Relaxed structures from a DFT study of SiH3 adsorbed on Mo(110)

They can include metastable forms and reference structures, such as a clean host or a free molecule. Learned potentials proposed many of the starting structures, and made any amorphous part.

A slab (H3Mo64Si), relaxed in rev-vdW-DF2 with the first 32 atoms held:
68
Lattice="10.9074 0 0 -3.6358 10.2836 0 0 0 22.5" pbc="T T F"
Mo 0 0 6
Mo 2.727 0 6
Mo 5.454 0 6
Mo 8.181 0 6
Mo -0.909 2.571 6
Mo 1.818 2.571 6
Mo 4.545 2.571 6
Mo 7.272 2.571 6
Mo -1.818 5.142 6
Mo 0.909 5.142 6
Mo 3.636 5.142 6
Mo 6.363 5.142 6
Mo -2.727 7.713 6
Mo 0 7.713 6
Mo 2.727 7.713 6
Mo 5.454 7.713 6
Mo 0.909 1.285 8.226
Mo 3.636 1.285 8.226
Mo 6.363 1.285 8.226
Mo 9.089 1.285 8.226
Mo 0 3.856 8.226
Mo 2.727 3.856 8.226
Mo 5.454 3.856 8.226
Mo 8.181 3.856 8.226
Mo -0.909 6.427 8.226
Mo 1.818 6.427 8.226
Mo 4.545 6.427 8.226
Mo 7.272 6.427 8.226
Mo -1.818 8.998 8.226
Mo 0.909 8.998 8.226
Mo 3.636 8.998 8.226
Mo 6.363 8.998 8.226
Mo 4.572 2.593 10.432
Mo 8.171 7.686 10.44
Mo 2.722 0.013 10.454
Mo 5.452 0.002 10.466
Mo 8.182 0.005 10.459
Mo -0.9 2.568 10.467
Mo 1.836 2.58 10.464
Mo 7.275 2.569 10.458
Mo -1.814 5.138 10.459
Mo 0.907 5.144 10.459
Mo 3.633 5.145 10.469
Mo 6.368 5.147 10.466
Mo -0.008 7.721 10.467
Mo 2.721 7.719 10.467
Mo 5.449 7.715 10.471
Mo -3.628 10.272 10.473
Mo 3.668 1.291 12.603
Mo 6.373 1.271 12.612
Mo 9.065 1.288 12.62
Mo 5.44 3.847 12.592
Mo -0.016 3.891 12.619
Mo 2.719 3.862 12.602
Mo 8.177 3.852 12.594
Mo -0.894 6.397 12.609
Mo 1.807 6.448 12.604
Mo 4.552 6.417 12.604
Mo 7.264 6.421 12.592
Mo -1.807 8.948 12.634
Mo 0.928 8.995 12.639
Mo 3.616 9.001 12.607
Mo 6.339 8.999 12.588
Mo 0.831 1.343 12.675
Si 2.33 0.338 14.504
H 0.81 1.167 14.518
H -1.942 9.061 14.483
H 2.502 0.368 15.988

A slab (H3Mo64Si), relaxed in rev-vdW-DF2 with the first 32 atoms held:
68
Lattice="10.9074 0 0 -3.6358 10.2836 0 0 0 22.5" pbc="T T F"
Mo 0 0 6
Mo 2.727 0 6
Mo 5.454 0 6
Mo 8.181 0 6
Mo -0.909 2.571 6
Mo 1.818 2.571 6
Mo 4.545 2.571 6
Mo 7.272 2.571 6
Mo -1.818 5.142 6
Mo 0.909 5.142 6
Mo 3.636 5.142 6
Mo 6.363 5.142 6
Mo -2.727 7.713 6
Mo 0 7.713 6
Mo 2.727 7.713 6
Mo 5.454 7.713 6
Mo 0.909 1.285 8.226
Mo 3.636 1.285 8.226
Mo 6.363 1.285 8.226
Mo 9.089 1.285 8.226
Mo 0 3.856 8.226
Mo 2.727 3.856 8.226
Mo 5.454 3.856 8.226
Mo 8.181 3.856 8.226
Mo -0.909 6.427 8.226
Mo 1.818 6.427 8.226
Mo 4.545 6.427 8.226
Mo 7.272 6.427 8.226
Mo -1.818 8.998 8.226
Mo 0.909 8.998 8.226
Mo 3.636 8.998 8.226
Mo 6.363 8.998 8.226
Mo -0.898 2.563 10.443
Mo 0.923 5.163 10.438
Mo 4.529 10.264 10.438
Mo 2.719 0.006 10.465
Mo 5.451 0.004 10.467
Mo 1.818 2.58 10.468
Mo 4.544 2.571 10.456
Mo 7.277 2.567 10.473
Mo -1.812 5.138 10.472
Mo 3.641 5.14 10.467
Mo 6.367 5.139 10.457
Mo -2.728 7.713 10.456
Mo -0.004 7.714 10.467
Mo 2.728 7.712 10.47
Mo 5.457 7.709 10.467
Mo 7.263 10.281 10.469
Mo 3.64 1.287 12.616
Mo 6.343 1.288 12.604
Mo 9.075 1.281 12.642
Mo 5.459 3.85 12.611
Mo -0.001 3.871 12.642
Mo 2.744 3.852 12.597
Mo 8.122 3.898 12.606
Mo -0.918 6.446 12.604
Mo 1.824 6.431 12.598
Mo 4.545 6.427 12.598
Mo 7.28 6.425 12.611
Mo -1.818 8.994 12.616
Mo 0.91 8.997 12.599
Mo 3.635 8.991 12.598
Mo 6.372 8.984 12.597
Mo 0.964 1.246 12.664
H 8.824 1.668 14.445
H -0.45 3.978 14.444
Si -0.485 2.271 14.541
H -0.463 2.254 16.035
